Relaxed structures: Au5Sn with Pd on 4 of 20 Au sites and Ga on 2 of 4 Sn sites

The cell and atoms relaxed within their starting symmetry. The learned potential PET-MAD chose the sites of any additives.

The crystal (Au16Ga2Pd4Sn2), relaxed in r2SCAN:
24
Lattice="7.5984 0.3379 -0.0311 1.0521 7.9908 -0.1344 3.5044 3.2582 6.9114" pbc="T T T"
Sn 7.949 4.75 0.386
Au 2.145 7.822 0.817
Au 5.244 3.885 0.957
Pd 7.084 7.095 1.251
Au 2.455 2.971 1.375
Au 4.419 6.479 2.025
Au 4.603 1.375 2.116
Au 7.455 2.443 2.142
Pd 9.393 5.863 2.637
Au 6.624 5.023 3.193
Ga 8.267 8.132 3.33
Au 3.187 8.69 3.279
Sn 3.947 3.844 3.65
Au 5.797 7.63 4.234
Au 8.69 3.533 4.428
Pd 7.098 10.256 4.465
Au 3.432 6.255 4.979
Au 8.121 6.337 5.232
Au 4.411 9.897 5.518
Pd 9.368 8.912 5.685
Au 5.753 4.795 5.933
Au 9.846 4.686 6.69
Au 6.641 8.564 6.721
Ga 8.485 11.054 6.683
